Relaxed surfaces of AlHfNiLi (F-43m)

Miller indices refer to the conventional cell with roughly a = 6.0 Å. A slab's termination, or an adsorbate's site, needn't be the most stable one. Unless it was free, the lattice is the bulk crystal's, which may come from another functional.

A (111) slab (4 Al, 4 Hf, 4 Li and 4 Ni atoms), relaxed in r2SCAN with the first 6 atoms held:
16
Lattice="4.2994 0 0 -2.1497 3.7234 0 0 0 28.1641" pbc="T T F"
Ni 0 0 11.888
Al 0 2.482 12.766
Li 2.15 1.241 13.643
Hf 0 0 14.521
Ni 0 2.482 15.398
Al 2.15 1.241 16.276
Hf 0 2.482 7.521
Ni 2.15 1.241 8.419
Al 0 0 9.182
Li 0 2.482 10.153
Hf 2.15 1.241 11.001
Li 0 0 17.07
Hf 0 2.482 18.068
Ni 2.15 1.241 18.957
Al 0 0 19.551
Li 0 2.482 20.858

A (210) slab (16 Al, 16 Hf, 16 Li and 16 Ni atoms), relaxed in r2SCAN:
64
Lattice="6.0803 0 0 0 13.5959 0 0 0 25.8767" pbc="T T F"
Li 0.592 11.068 6.733
Al 5.941 13.56 7.545
Li 4.332 5.591 7.611
Hf 2.8 13.402 7.691
Li 1.036 7.134 8.219
Ni 1.665 4.603 8.432
Ni 4.529 11.641 8.389
Hf 0.097 2.707 8.833
Al 3.129 2.712 8.853
Al 5.981 9.544 8.876
Hf 2.95 9.569 8.912
Li 4.6 0.647 9.574
Ni 1.592 0.725 9.602
Ni 4.593 7.554 9.635
Al 0.009 5.418 10.128
Hf 3.074 5.492 10.22
Hf 0.169 12.192 10.16
Al 3.139 12.213 10.305
Li 1.609 3.394 10.895
Ni 4.659 3.361 10.867
Li 4.643 10.183 10.94
Ni 1.662 10.215 10.97
Hf 0.192 8.114 11.458
Al 0.075 1.358 11.578
Hf 3.123 1.36 11.604
Al 3.147 8.159 11.59
Ni 4.657 12.91 12.25
Ni 1.662 6.12 12.316
Li 4.65 6.164 12.262
Li 1.596 12.902 12.267
Hf 0.097 4.089 12.892
Al 3.138 4.095 12.923
Al 0.098 10.86 12.954
Hf 3.138 10.867 12.984
Ni 1.617 2.045 13.627
Li 4.637 2.053 13.61
Li 1.61 8.792 13.615
Ni 4.703 8.836 13.561
Hf 0.083 -0.001 14.273
Al 3.115 0.001 14.299
Al 0.107 6.796 14.287
Hf 3.232 6.842 14.418
Ni 4.702 4.74 14.907
Li 1.603 4.772 14.937
Ni 1.619 11.595 15.01
Li 4.649 11.561 14.982
Al 0.099 2.743 15.572
Hf 3.209 2.763 15.716
Hf 0.034 9.463 15.657
Al 3.049 9.537 15.749
Ni 1.553 7.402 16.241
Ni 4.632 0.634 16.274
Li 1.56 0.712 16.303
Al 2.941 5.412 17.001
Hf 5.99 5.386 16.965
Al 0.089 12.243 17.023
Hf 3.137 12.249 17.043
Ni 4.705 10.353 17.445
Ni 1.489 3.314 17.487
Li 4.076 7.821 17.658
Hf 5.84 1.554 18.186
Al 2.901 1.396 18.331
Li 1.292 9.364 18.266
Li 3.632 3.888 19.144

A (331) slab (8 Al, 8 Hf, 8 Li and 8 Ni atoms), relaxed in r2SCAN with the first 12 atoms held:
32
Lattice="4.2994 0 0 2.1497 9.3703 0 0 0 25.8105" pbc="T T F"
Al 4.299 6.904 10.987
Li 2.15 5.425 11.336
Hf 4.299 3.945 11.685
Ni 2.15 2.466 12.033
Al 4.299 0.986 12.382
Li 4.299 8.877 12.731
Hf 2.15 7.398 13.08
Ni 4.299 5.918 13.428
Al 2.15 4.439 13.777
Li 4.299 2.959 14.126
Hf 2.15 1.48 14.475
Ni 0 0 14.823
Li 4.299 8.284 7.088
Hf 4.299 3.128 7.608
Ni 2.15 1.65 8.07
Al 4.299 0.184 8.211
Hf 2.15 6.509 8.9
Ni 4.299 4.965 9.32
Al 2.15 3.524 9.596
Li 4.299 1.979 10.007
Hf 2.15 0.396 10.222
Ni 2.15 8.346 10.663
Al 4.299 7.956 15.173
Li 2.15 6.481 15.435
Hf 4.299 4.945 15.903
Ni 2.15 3.5 16.224
Al 4.299 2.022 16.475
Hf 2.15 8.524 17.181
Ni 4.299 6.925 17.384
Al 2.15 5.658 17.75
Li 2.15 1.516 18.016
Li 4.299 3.903 18.528

A (221) slab (11 Al, 11 Hf, 11 Li and 11 Ni atoms), relaxed in r2SCAN with the first 20 atoms held:
44
Lattice="4.2994 0 0 0 12.8982 0 0 0 26.6538" pbc="T T F"
Li 2.15 5.733 11.047
Ni 0 12.182 11.047
Hf 0 4.299 11.554
Al 2.15 10.748 11.554
Ni 2.15 2.866 12.06
Li 0 9.315 12.06
Al 0 1.433 12.567
Hf 2.15 7.882 12.567
Li 2.15 0 13.074
Ni 0 6.449 13.074
Al 2.15 5.016 13.58
Hf 0 11.465 13.58
Li 0 3.583 14.087
Ni 2.15 10.032 14.087
Hf 2.15 2.15 14.594
Al 0 8.599 14.594
Ni 0 0.717 15.1
Li 2.15 7.166 15.1
Hf 0 5.733 15.607
Al 2.15 12.182 15.607
Hf 0 3.041 7.588
Li 2.15 11.675 7.556
Ni 2.15 1.64 8.203
Al 0 0.193 8.507
Hf 2.15 6.528 8.54
Ni 0 5.071 9.095
Al 2.15 3.66 9.528
Hf 0 10.113 9.523
Li 0 2.165 10.101
Ni 2.15 8.619 10.075
Hf 2.15 0.626 10.482
Al 0 7.226 10.476
Li 0 10.792 16.027
Ni 2.15 4.348 16.101
Al 0 2.889 16.517
Hf 2.15 9.321 16.675
Ni 0 7.871 17.177
Al 2.15 6.506 17.43
Hf 0 0.124 17.528
Ni 2.15 11.442 17.925
Li 2.15 2.577 18.092
Li 0 4.922 18.335
Al 0 10.246 18.425
Li 2.15 8.597 19.37
